Relaxed structures from a DFT study of a free-standing 0.81 nm thick (111) film of RhSi (P213); 12 atomic layers, unlike faces with the top one Rh-terminated and cut 0.81 Å above the next Si layer

They can include metastable forms, forms that only their symmetry keeps from distorting, and reference structures, such as a clean host or a free molecule. Many lattices were held, and may come from another functional.

A film (12 Rh and 12 Si atoms), relaxed in PBEsol:
24
Lattice="6.6266 0 0 3.3133 5.7388 0 0 0 22.9" pbc="T T F"
Si 6.627 3.826 7.665
Rh 2.615 0.374 8.481
Rh 4.996 2.077 8.481
Rh 2.33 3.288 8.481
Si 7.238 1.59 9.096
Si 4.385 4.414 9.096
Si 8.257 5.473 9.096
Rh 6.627 3.826 10.105
Si 3.313 1.913 10.192
Rh 1.636 0.162 11.078
Rh 5.668 1.336 11.078
Rh 2.636 4.241 11.078
Si 7.666 2.506 11.935
Si 4.963 3.585 11.935
Si 7.25 5.387 11.935
Rh 3.313 1.913 12.568
Si 0 0 12.867
Rh 5.838 2.293 13.76
Rh 8.349 3.91 13.76
Rh 5.693 5.275 13.76
Si 4.432 0.457 14.564
Si 1.494 1.672 14.564
Si 4.015 3.609 14.564
Rh 0 0 15.177

A film (12 Rh and 12 Si atoms), relaxed in r2SCAN:
24
Lattice="6.6266 0 0 3.3133 5.7388 0 0 0 22.9" pbc="T T F"
Si 6.627 3.826 7.666
Rh 2.594 0.381 8.452
Rh 5 2.056 8.452
Rh 2.346 3.302 8.452
Si 7.237 1.612 9.076
Si 4.404 4.404 9.076
Si 8.238 5.461 9.076
Rh 6.627 3.826 10.118
Si 3.313 1.913 10.153
Rh 1.625 0.151 11.076
Rh 5.683 1.332 11.076
Rh 2.632 4.256 11.076
Si 7.661 2.507 11.952
Si 4.968 3.59 11.952
Si 7.252 5.38 11.952
Rh 3.313 1.913 12.508
Si 0 0 12.885
Rh 5.802 2.275 13.777
Rh 8.381 3.887 13.777
Rh 5.696 5.315 13.777
Si 4.439 0.424 14.587
Si 1.46 1.682 14.587
Si 4.04 3.633 14.587
Rh 0 0 15.219
